Relaxed structures: Cmcm ZrSi2(021) on R3m CsGeI3(11-20)

5 cells of ZrSi2(021) on 3 of CsGeI3(11-20), with [3-12] along [2-201]; the film is strained by +3.1% and −3.2% in the plane and +0.4% along its normal. The learned potential PET-MAD placed the film on the substrate, for up to three pairs of terminations. DFT then relaxed up to 6 Å on each side of the interface, with the rest of the substrate held and the rest of the film rigid, and the same atoms of each slab alone.

The interface (18 Cs, 18 Ge, 54 I, 80 Si and 40 Zr atoms), relaxed in r2SCAN+rVV10:
210
Lattice="-5.7222 8.5009 0 -12.1437 -8.5009 0 0 0 51.84" pbc="T T F"
I -8.971 -5.702 6.761
I -8.738 2.799 6.761
I -2.783 2.799 6.761
I -11.967 0.033 8.437
I -6.011 0.033 8.437
I -0.056 0.033 8.437
Ge -14.682 0.594 8.352
Ge -8.727 0.594 8.352
Ge -2.771 0.594 8.352
Cs -11.981 -4.284 8.916
Cs -11.748 4.217 8.916
Cs -5.792 4.217 8.916
I -14.954 -2.192 10.667
I -8.998 -2.192 10.667
I -14.83 1.965 10.732
I -8.875 1.965 10.732
I -2.919 1.965 10.732
I -8.765 6.309 10.667
I -12.08 -4.286 12.773
I -6.125 -4.286 12.773
Ge -14.822 -4 12.773
Ge -8.867 -4 12.773
Cs -11.912 -0.002 12.773
Cs -5.957 -0.002 12.773
Cs -0.002 -0.002 12.773
I -5.892 4.215 12.773
Ge -8.634 4.501 12.773
I -14.973 -2.18 14.839
I -9.018 -2.18 14.839
I -8.785 6.321 14.839
I -14.856 2.07 14.877
I -8.901 2.07 14.877
I -2.946 2.07 14.877
Cs -12.029 -4.253 16.943
Cs -6.074 -4.253 16.943
I -11.963 -0.036 16.943
I -6.008 -0.036 16.943
I -0.053 -0.036 16.943
Ge -14.706 0.25 16.943
Ge -8.751 0.25 16.943
Ge -2.795 0.25 16.943
Cs -5.841 4.248 16.943
I -14.973 -2.18 19.047
I -9.018 -2.18 19.047
I -14.856 2.07 19.009
I -8.901 2.07 19.009
I -2.946 2.07 19.009
I -8.785 6.321 19.047
I -12.08 -4.286 21.113
I -6.125 -4.286 21.113
Ge -14.822 -4 21.113
Ge -8.867 -4 21.113
Cs -11.912 -0.002 21.113
Cs -5.957 -0.002 21.113
Cs -0.002 -0.002 21.113
I -5.892 4.215 21.113
Ge -8.634 4.501 21.113
I -14.973 -2.18 23.178
I -9.018 -2.18 23.178
I -14.856 2.07 23.216
I -8.901 2.07 23.216
I -2.946 2.07 23.216
I -8.785 6.321 23.178
Cs -12.029 -4.253 25.282
Cs -6.074 -4.253 25.282
I -11.963 -0.036 25.282
I -6.008 -0.036 25.282
I -0.053 -0.036 25.282
Ge -14.706 0.25 25.282
Ge -8.751 0.25 25.282
Ge -2.795 0.25 25.282
Cs -5.841 4.248 25.282
I -8.883 -2.15 27.259
I -9.108 2.212 27.303
I -8.775 6.194 27.316
I -14.935 -2.364 27.444
I -14.737 2.009 27.417
I -2.932 2.067 27.445
Cs -6.185 0.889 28.956
Cs -11.65 -0.211 29.138
Cs -12.112 -8.446 29.17
I -11.973 -4.337 29.338
Ge -14.673 -4.269 29.389
I -5.9 4.746 29.805
Ge -8.684 4.843 29.985
I -11.611 3.606 30.615
I -3.89 -1.192 30.778
I -8.278 -1.326 30.996
Ge -8.532 -4.134 31.25
I -14.644 -1.974 31.306
Si -12.315 -5.363 32.84
Si -1.374 -0.259 32.849
Si -9.711 1.376 32.827
Si -8.406 4.712 32.779
Si -11.024 -2.048 32.859
Si -14.482 1.526 33.189
Si -4.926 3.132 33.207
Si -6.199 -0.057 33.326
Si -7.591 -3.601 33.463
Si -15.928 -1.783 33.589
Zr -3.744 -1.257 33.834
Zr -12.026 0.409 33.942
Zr -2.462 2.132 33.932
Zr -10.793 3.788 33.851
Zr -13.367 -2.957 33.979
Zr -11.326 -7.745 34.145
Zr -10.082 -4.407 34.119
Zr -8.753 -0.998 34.084
Zr -7.454 2.371 34.102
Zr -6.244 5.801 34.099
Si -6.19 -2.12 34.733
Si -14.464 -0.369 34.809
Si -4.891 1.256 34.836
Si -13.244 2.89 34.8
Si -3.678 4.571 34.76
Si -1.645 -0.19 35.148
Si -9.903 1.484 35.143
Si -8.686 4.878 35.106
Si -12.503 -5.286 35.175
Si -11.199 -1.917 35.172
Si -10.518 -6.175 36.138
Si -9.226 -2.794 36.123
Si -7.933 0.588 36.113
Si -6.692 3.998 36.112
Si -5.405 7.416 36.12
Si -6.04 -4.212 36.456
Si -14.325 -2.507 36.519
Si -4.752 -0.799 36.475
Si -13.031 0.894 36.523
Si -3.473 2.598 36.51
Zr -7.978 6.575 37.147
Zr -13.116 -7.022 37.169
Zr -11.829 -3.618 37.191
Zr -10.542 -0.211 37.181
Zr -9.264 3.181 37.16
Zr -7.18 -1.718 37.44
Zr -15.483 -0.008 37.45
Zr -4.631 5.093 37.436
Zr -8.472 -5.112 37.464
Zr -5.902 1.693 37.465
Si -14.258 -4.535 38.136
Si -4.683 -2.835 38.136
Si -12.974 -1.135 38.136
Si -3.398 0.565 38.136
Si -11.689 2.265 38.136
Si -11.047 -5.927 38.467
Si -9.763 -2.526 38.467
Si -8.479 0.874 38.467
Si -7.194 4.274 38.467
Si -5.91 7.675 38.467
Si -7.761 -3.457 39.439
Si -16.051 -1.757 39.439
Si -6.476 -0.057 39.439
Si -14.767 1.643 39.439
Si -5.192 3.343 39.439
Si -12.843 -3.145 39.773
Si -3.268 -1.445 39.773
Si -11.559 0.255 39.773
Si -1.984 1.956 39.773
Si -10.275 3.656 39.773
Zr -11.624 -7.667 40.449
Zr -10.339 -4.267 40.449
Zr -9.055 -0.867 40.449
Zr -7.771 2.534 40.449
Zr -6.487 5.934 40.449
Zr -5.692 -2.37 40.717
Zr -13.983 -0.67 40.717
Zr -4.408 1.03 40.717
Zr -12.699 2.73 40.717
Zr -3.124 4.431 40.717
Si -12.773 -5.178 41.387
Si -11.489 -1.777 41.387
Si -1.914 -0.077 41.387
Si -10.205 1.623 41.387
Si -8.921 5.023 41.387
Si -9.591 -6.574 41.796
Si -8.306 -3.174 41.796
Si -16.597 -1.474 41.796
Si -7.022 0.227 41.796
Si -5.738 3.627 41.796
Si -6.305 -4.099 42.742
Si -14.596 -2.399 42.742
Si -5.021 -0.699 42.742
Si -13.312 1.001 42.742
Si -3.737 2.701 42.742
Si -12.581 -7.215 43.111
Si -11.296 -3.814 43.111
Si -10.012 -0.414 43.111
Si -8.728 2.987 43.111
Si -7.444 6.387 43.111
Zr -8.782 -4.966 43.823
Zr -7.498 -1.566 43.823
Zr -15.789 0.134 43.823
Zr -6.213 1.835 43.823
Zr -4.929 5.235 43.823
Zr -13.758 -4.734 43.981
Zr -12.474 -1.334 43.981
Zr -2.899 0.367 43.981
Zr -11.189 2.067 43.981
Zr -9.905 5.467 43.981
Si -11.322 -5.767 44.611
Si -10.038 -2.366 44.611
Si -8.754 1.034 44.611
Si -7.469 4.434 44.611
Si -6.185 7.835 44.611
Si -6.485 -4.024 45.065
Si -14.776 -2.324 45.065
Si -5.201 -0.624 45.065
Si -13.491 1.077 45.065
Si -3.916 2.777 45.065

The slab of R3m CsGeI3(11-20) alone (18 Cs, 18 Ge and 54 I atoms), relaxed in r2SCAN+rVV10:
90
Lattice="-5.7222 8.5009 0 -12.1437 -8.5009 0 0 0 38.4" pbc="T T F"
I -8.971 -5.702 6.939
I -8.738 2.799 6.939
I -2.783 2.799 6.939
Ge -14.682 0.594 8.53
Ge -8.727 0.594 8.53
Ge -2.771 0.594 8.53
I -11.967 0.033 8.614
I -6.011 0.033 8.614
I -0.056 0.033 8.614
Cs -11.981 -4.284 9.093
Cs -11.748 4.217 9.093
Cs -5.792 4.217 9.093
I -14.954 -2.192 10.844
I -8.998 -2.192 10.844
I -8.765 6.309 10.844
I -14.83 1.965 10.909
I -8.875 1.965 10.909
I -2.919 1.965 10.909
I -12.08 -4.286 12.951
I -6.125 -4.286 12.951
Ge -14.822 -4 12.951
Ge -8.867 -4 12.951
Cs -11.912 -0.002 12.951
Cs -5.957 -0.002 12.951
Cs -0.002 -0.002 12.951
I -5.892 4.215 12.951
Ge -8.634 4.501 12.951
I -14.973 -2.18 15.016
I -9.018 -2.18 15.016
I -8.785 6.321 15.016
I -14.856 2.07 15.054
I -8.901 2.07 15.054
I -2.946 2.07 15.054
Cs -12.029 -4.253 17.12
Cs -6.074 -4.253 17.12
I -11.963 -0.036 17.12
I -6.008 -0.036 17.12
I -0.053 -0.036 17.12
Ge -14.706 0.25 17.12
Ge -8.751 0.25 17.12
Ge -2.795 0.25 17.12
Cs -5.841 4.248 17.12
I -14.973 -2.18 19.224
I -9.018 -2.18 19.224
I -14.856 2.07 19.186
I -8.901 2.07 19.186
I -2.946 2.07 19.186
I -8.785 6.321 19.224
I -12.08 -4.286 21.29
I -6.125 -4.286 21.29
Ge -14.822 -4 21.29
Ge -8.867 -4 21.29
Cs -11.912 -0.002 21.29
Cs -5.957 -0.002 21.29
Cs -0.002 -0.002 21.29
I -5.892 4.215 21.29
Ge -8.634 4.501 21.29
I -14.973 -2.18 23.356
I -9.018 -2.18 23.356
I -14.856 2.07 23.394
I -8.901 2.07 23.394
I -2.946 2.07 23.394
I -8.785 6.321 23.356
Cs -12.029 -4.253 25.459
Cs -6.074 -4.253 25.459
I -11.963 -0.036 25.459
I -6.008 -0.036 25.459
I -0.053 -0.036 25.459
Ge -14.706 0.25 25.459
Ge -8.751 0.25 25.459
Ge -2.795 0.25 25.459
Cs -5.841 4.248 25.459
I -14.964 -2.299 27.476
I -9.008 -2.299 27.476
I -8.775 6.202 27.476
I -14.837 2.05 27.556
I -8.88 2.051 27.556
I -2.925 2.051 27.556
Cs -17.818 -0.04 29.319
Cs -11.858 -0.038 29.319
Cs -5.904 -0.038 29.317
I -12.089 -4.181 29.749
I -6.134 -4.188 29.745
I -5.9 4.318 29.748
Ge -8.843 -3.653 29.854
Ge -14.8 -3.648 29.855
Ge -8.611 4.848 29.853
I -14.798 -1.463 31.442
I -8.838 -1.468 31.442
I -2.889 -1.469 31.442

The strained slab of Cmcm ZrSi2(021) alone (80 Si and 40 Zr atoms), relaxed in r2SCAN+rVV10:
120
Lattice="-5.7222 8.5009 0 -12.1437 -8.5009 0 0 0 25.6" pbc="T T F"
Si -12.331 -5.411 6.686
Si -11.046 -2.011 6.686
Si -1.471 -0.31 6.686
Si -9.762 1.39 6.686
Si -8.478 4.79 6.686
Si -7.509 -3.646 7.093
Si -15.8 -1.946 7.093
Si -6.225 -0.245 7.093
Si -14.516 1.455 7.093
Si -4.941 3.155 7.093
Zr -13.364 -3 7.784
Zr -3.789 -1.3 7.784
Zr -12.08 0.401 7.784
Zr -2.505 2.101 7.784
Zr -10.795 3.801 7.784
Zr -11.351 -7.817 7.943
Zr -10.066 -4.417 7.943
Zr -8.782 -1.017 7.943
Zr -7.498 2.384 7.943
Zr -6.214 5.784 7.943
Si -6.262 -2.196 8.629
Si -14.553 -0.496 8.629
Si -4.978 1.204 8.629
Si -13.268 2.904 8.629
Si -3.693 4.604 8.629
Si -12.495 -5.342 9.001
Si -11.211 -1.942 9.001
Si -1.635 -0.242 9.001
Si -9.926 1.459 9.001
Si -8.642 4.859 9.001
Si -10.512 -6.231 9.952
Si -9.228 -2.831 9.952
Si -7.944 0.57 9.952
Si -6.66 3.97 9.952
Si -5.375 7.37 9.952
Si -6.071 -4.225 10.343
Si -14.362 -2.525 10.343
Si -4.787 -0.824 10.343
Si -13.078 0.876 10.343
Si -3.503 2.576 10.343
Zr -11.854 -3.64 11.018
Zr -10.57 -0.24 11.018
Zr -0.995 1.461 11.018
Zr -9.286 3.161 11.018
Zr -8.002 6.561 11.018
Zr -8.5 -5.135 11.312
Zr -7.216 -1.735 11.312
Zr -15.507 -0.035 11.312
Zr -5.932 1.665 11.312
Zr -4.647 5.066 11.312
Si -14.286 -4.557 11.984
Si -4.711 -2.857 11.984
Si -13.002 -1.157 11.984
Si -3.426 0.544 11.984
Si -11.717 2.244 11.984
Si -11.075 -5.948 12.316
Si -9.791 -2.548 12.316
Si -8.507 0.853 12.316
Si -7.222 4.253 12.316
Si -5.938 7.653 12.316
Si -7.788 -3.479 13.288
Si -16.079 -1.779 13.288
Si -6.504 -0.079 13.288
Si -14.795 1.622 13.288
Si -5.22 3.322 13.288
Si -12.871 -3.167 13.621
Si -3.296 -1.466 13.621
Si -11.587 0.234 13.621
Si -2.012 1.934 13.621
Si -10.303 3.634 13.621
Zr -11.652 -7.689 14.297
Zr -10.367 -4.288 14.297
Zr -9.083 -0.888 14.297
Zr -7.799 2.512 14.297
Zr -6.515 5.913 14.297
Zr -5.72 -2.392 14.565
Zr -14.011 -0.692 14.565
Zr -4.436 1.009 14.565
Zr -12.727 2.709 14.565
Zr -3.152 4.409 14.565
Si -12.801 -5.199 15.235
Si -11.517 -1.799 15.235
Si -1.942 -0.099 15.235
Si -10.233 1.601 15.235
Si -8.948 5.002 15.235
Si -9.618 -6.596 15.644
Si -8.334 -3.195 15.644
Si -16.625 -1.495 15.644
Si -7.05 0.205 15.644
Si -5.766 3.605 15.644
Si -6.333 -4.121 16.59
Si -14.624 -2.421 16.59
Si -5.049 -0.721 16.59
Si -13.34 0.98 16.59
Si -3.765 2.68 16.59
Si -12.609 -7.236 16.96
Si -11.324 -3.836 16.96
Si -10.04 -0.435 16.96
Si -8.756 2.965 16.96
Si -7.471 6.365 16.96
Zr -8.81 -4.988 17.672
Zr -7.526 -1.587 17.672
Zr -15.816 0.113 17.672
Zr -6.241 1.813 17.672
Zr -4.957 5.213 17.672
Zr -13.786 -4.755 17.83
Zr -12.502 -1.355 17.83
Zr -2.927 0.345 17.83
Zr -11.217 2.045 17.83
Zr -9.933 5.446 17.83
Si -11.35 -5.788 18.459
Si -10.066 -2.388 18.459
Si -8.781 1.012 18.459
Si -7.497 4.413 18.459
Si -6.213 7.813 18.459
Si -6.513 -4.045 18.913
Si -14.804 -2.345 18.913
Si -5.229 -0.645 18.913
Si -13.519 1.055 18.913
Si -3.944 2.755 18.913
